Relaxed structures from a DFT study of CH2C(C)C(C)CH2 adsorbed on Ru(0001) precovered with 3.9 O per nm²

They can include metastable forms and reference structures, such as a clean host or a free molecule. Learned potentials proposed many of the starting structures, and made any amorphous part.

A slab (C6H4O4Ru64), relaxed in rev-vdW-DF2 with the first 32 atoms held:
78
Lattice="10.8425 0 0 -5.4212 9.3898 0 0 0 22.5" pbc="T T F"
Ru 0 1.565 6
Ru 2.711 1.565 6
Ru 5.421 1.565 6
Ru 8.132 1.565 6
Ru -1.355 3.912 6
Ru 1.355 3.912 6
Ru 4.066 3.912 6
Ru 6.777 3.912 6
Ru -2.711 6.26 6
Ru 0 6.26 6
Ru 2.711 6.26 6
Ru 5.421 6.26 6
Ru -4.066 8.607 6
Ru -1.355 8.607 6
Ru 1.355 8.607 6
Ru 4.066 8.607 6
Ru 1.355 0.783 8.138
Ru 4.066 0.783 8.138
Ru 6.777 0.783 8.138
Ru 9.487 0.783 8.138
Ru 0 3.13 8.138
Ru 2.711 3.13 8.138
Ru 5.421 3.13 8.138
Ru 8.132 3.13 8.138
Ru -1.355 5.477 8.138
Ru 1.355 5.477 8.138
Ru 4.066 5.477 8.138
Ru 6.777 5.477 8.138
Ru -2.711 7.825 8.138
Ru 0 7.825 8.138
Ru 2.711 7.825 8.138
Ru 5.421 7.825 8.138
Ru 2.73 1.548 10.245
Ru -0.001 1.556 10.232
Ru -4.053 8.574 10.245
Ru 5.416 1.565 10.25
Ru 8.149 1.554 10.282
Ru -1.333 3.928 10.285
Ru 1.347 3.906 10.307
Ru 4.062 3.92 10.326
Ru 6.764 3.938 10.292
Ru -2.701 6.248 10.265
Ru 0.006 6.242 10.272
Ru 2.716 6.25 10.252
Ru 5.418 6.234 10.268
Ru -1.365 8.638 10.283
Ru 1.371 8.636 10.276
Ru 4.052 8.621 10.275
Ru 1.347 0.695 12.338
Ru 8.13 3.154 12.302
Ru -0.003 7.864 12.295
Ru 6.853 0.77 12.393
Ru 9.446 0.761 12.416
Ru 5.455 3.191 12.374
Ru -1.284 5.489 12.365
Ru 1.309 5.512 12.359
Ru 4.102 5.469 12.444
Ru 5.423 7.85 12.358
Ru -2.68 7.871 12.362
Ru 2.679 7.952 12.383
Ru 4.053 0.759 12.49
Ru -0.021 3.245 12.494
Ru 2.7 3.205 12.501
Ru 6.755 5.438 12.457
C 0.017 1.442 13.64
O 5.547 1.626 13.61
O -2.615 6.286 13.588
O 2.63 6.365 13.574
C 2.597 1.424 13.668
O 5.432 6.36 13.674
C 0.566 2.491 14.473
C 2.061 2.478 14.495
C -0.252 3.621 14.732
C 2.908 3.579 14.759
H 3.954 3.381 14.996
H -1.305 3.461 14.973
H 0.19 4.53 15.145
H 2.502 4.517 15.14

A slab (C6H4O4Ru64), relaxed in rev-vdW-DF2 with the first 32 atoms held:
78
Lattice="10.8425 0 0 -5.4212 9.3898 0 0 0 22.5" pbc="T T F"
Ru 0 1.565 6
Ru 2.711 1.565 6
Ru 5.421 1.565 6
Ru 8.132 1.565 6
Ru -1.355 3.912 6
Ru 1.355 3.912 6
Ru 4.066 3.912 6
Ru 6.777 3.912 6
Ru -2.711 6.26 6
Ru 0 6.26 6
Ru 2.711 6.26 6
Ru 5.421 6.26 6
Ru -4.066 8.607 6
Ru -1.355 8.607 6
Ru 1.355 8.607 6
Ru 4.066 8.607 6
Ru 1.355 0.783 8.138
Ru 4.066 0.783 8.138
Ru 6.777 0.783 8.138
Ru 9.487 0.783 8.138
Ru 0 3.13 8.138
Ru 2.711 3.13 8.138
Ru 5.421 3.13 8.138
Ru 8.132 3.13 8.138
Ru -1.355 5.477 8.138
Ru 1.355 5.477 8.138
Ru 4.066 5.477 8.138
Ru 6.777 5.477 8.138
Ru -2.711 7.825 8.138
Ru 0 7.825 8.138
Ru 2.711 7.825 8.138
Ru 5.421 7.825 8.138
Ru 0 1.557 10.231
Ru 2.727 1.551 10.243
Ru 5.418 1.557 10.248
Ru 0.003 6.244 10.25
Ru -4.06 8.575 10.229
Ru 8.145 1.556 10.281
Ru -1.338 3.93 10.308
Ru 1.35 3.914 10.341
Ru 4.066 3.913 10.312
Ru 6.764 3.929 10.284
Ru -2.692 6.248 10.258
Ru 2.717 6.25 10.251
Ru 5.417 6.229 10.292
Ru -1.372 8.639 10.299
Ru 1.371 8.632 10.29
Ru 4.052 8.62 10.266
Ru 1.355 0.691 12.333
Ru 8.137 3.147 12.307
Ru 5.418 7.842 12.288
Ru 6.849 0.752 12.394
Ru 9.432 0.77 12.415
Ru 5.455 3.227 12.384
Ru 4.153 5.448 12.398
Ru 6.7 5.442 12.393
Ru -1.335 5.485 12.419
Ru 1.337 5.518 12.408
Ru -2.746 7.862 12.357
Ru -0.009 7.886 12.357
Ru 2.737 7.943 12.378
Ru 4.062 0.754 12.484
Ru -0.027 3.203 12.501
Ru 2.698 3.203 12.507
C 0.024 1.403 13.643
O 5.552 1.639 13.6
O -2.809 6.283 13.588
O 2.821 6.352 13.562
C 2.604 1.419 13.662
O 0.006 6.395 13.653
C 0.562 2.451 14.482
C 2.056 2.462 14.495
C -0.28 3.556 14.748
C 2.889 3.572 14.766
H -1.329 3.365 14.981
H 3.936 3.386 15.008
H 0.131 4.488 15.14
H 2.465 4.503 15.146

A slab (C6H4O4Ru64), relaxed in rev-vdW-DF2 with the first 32 atoms held:
78
Lattice="10.8425 0 0 -5.4212 9.3898 0 0 0 22.5" pbc="T T F"
Ru 0 1.565 6
Ru 2.711 1.565 6
Ru 5.421 1.565 6
Ru 8.132 1.565 6
Ru -1.355 3.912 6
Ru 1.355 3.912 6
Ru 4.066 3.912 6
Ru 6.777 3.912 6
Ru -2.711 6.26 6
Ru 0 6.26 6
Ru 2.711 6.26 6
Ru 5.421 6.26 6
Ru -4.066 8.607 6
Ru -1.355 8.607 6
Ru 1.355 8.607 6
Ru 4.066 8.607 6
Ru 1.355 0.783 8.138
Ru 4.066 0.783 8.138
Ru 6.777 0.783 8.138
Ru 9.487 0.783 8.138
Ru 0 3.13 8.138
Ru 2.711 3.13 8.138
Ru 5.421 3.13 8.138
Ru 8.132 3.13 8.138
Ru -1.355 5.477 8.138
Ru 1.355 5.477 8.138
Ru 4.066 5.477 8.138
Ru 6.777 5.477 8.138
Ru -2.711 7.825 8.138
Ru 0 7.825 8.138
Ru 2.711 7.825 8.138
Ru 5.421 7.825 8.138
Ru -0.009 1.547 10.239
Ru 2.729 1.559 10.246
Ru 5.419 1.558 10.246
Ru 0.008 6.26 10.248
Ru 5.418 6.252 10.249
Ru -4.081 8.57 10.231
Ru 8.146 1.553 10.258
Ru -1.344 3.919 10.308
Ru 1.356 3.915 10.313
Ru 4.048 3.926 10.297
Ru 6.784 3.938 10.287
Ru -2.697 6.234 10.299
Ru 2.717 6.246 10.28
Ru -1.338 8.628 10.287
Ru 1.337 8.637 10.286
Ru 4.082 8.631 10.281
Ru 1.357 0.692 12.334
Ru 5.424 3.153 12.338
Ru -2.709 7.853 12.3
Ru 2.709 7.881 12.303
Ru 8.126 3.23 12.378
Ru 6.854 5.434 12.395
Ru -1.433 5.465 12.403
Ru 1.419 5.52 12.374
Ru 4.02 5.482 12.373
Ru 0.001 7.897 12.368
Ru 5.419 7.854 12.361
Ru 9.505 0.748 12.486
Ru 4.092 0.763 12.491
Ru 6.759 0.76 12.459
Ru 0.007 3.205 12.499
Ru 2.702 3.249 12.498
C 2.627 1.434 13.644
O 8.125 1.671 13.626
O 5.443 6.249 13.565
O -0.006 6.315 13.561
C 0.109 1.419 13.658
O 5.446 1.67 13.681
C 0.618 2.474 14.497
C 2.113 2.487 14.485
C 2.935 3.611 14.75
C -0.235 3.568 14.76
H -1.282 3.366 14.988
H 3.989 3.45 14.975
H 0.17 4.503 15.15
H 2.491 4.515 15.173

A slab (O4Ru64), relaxed in rev-vdW-DF2 with the first 32 atoms held:
68
Lattice="10.8425 0 0 -5.4212 9.3898 0 0 0 22.5" pbc="T T F"
Ru 0 1.565 6
Ru 2.711 1.565 6
Ru 5.421 1.565 6
Ru 8.132 1.565 6
Ru -1.355 3.912 6
Ru 1.355 3.912 6
Ru 4.066 3.912 6
Ru 6.777 3.912 6
Ru -2.711 6.26 6
Ru 0 6.26 6
Ru 2.711 6.26 6
Ru 5.421 6.26 6
Ru -4.066 8.607 6
Ru -1.355 8.607 6
Ru 1.355 8.607 6
Ru 4.066 8.607 6
Ru 1.355 0.783 8.138
Ru 4.066 0.783 8.138
Ru 6.777 0.783 8.138
Ru 9.487 0.783 8.138
Ru 0 3.13 8.138
Ru 2.711 3.13 8.138
Ru 5.421 3.13 8.138
Ru 8.132 3.13 8.138
Ru -1.355 5.477 8.138
Ru 1.355 5.477 8.138
Ru 4.066 5.477 8.138
Ru 6.777 5.477 8.138
Ru -2.711 7.825 8.138
Ru 0 7.825 8.138
Ru 2.711 7.825 8.138
Ru 5.421 7.825 8.138
Ru 5.427 1.559 10.234
Ru 2.722 1.55 10.273
Ru 0.006 1.559 10.272
Ru 8.13 1.552 10.276
Ru -1.346 3.928 10.278
Ru 1.345 3.93 10.279
Ru 4.086 3.918 10.293
Ru 6.76 3.919 10.291
Ru -2.697 6.25 10.251
Ru 0.004 6.239 10.262
Ru 2.711 6.249 10.252
Ru 5.425 6.243 10.292
Ru -4.055 8.616 10.268
Ru -1.367 8.622 10.301
Ru 1.369 8.618 10.305
Ru 4.06 8.617 10.27
Ru 1.388 0.787 12.332
Ru 9.46 0.792 12.333
Ru -0.003 3.103 12.329
Ru 2.659 3.125 12.309
Ru 8.185 3.128 12.31
Ru 5.423 7.876 12.306
Ru 3.991 0.737 12.391
Ru 6.856 0.731 12.393
Ru 5.422 3.212 12.4
Ru -1.332 5.432 12.439
Ru 1.333 5.438 12.438
Ru 4.153 5.432 12.394
Ru 6.697 5.435 12.393
Ru -2.742 7.92 12.389
Ru -0.003 7.851 12.377
Ru 2.74 7.917 12.387
O 5.425 1.56 13.525
O -2.81 6.296 13.557
O 0.002 6.338 13.649
O 2.822 6.29 13.555
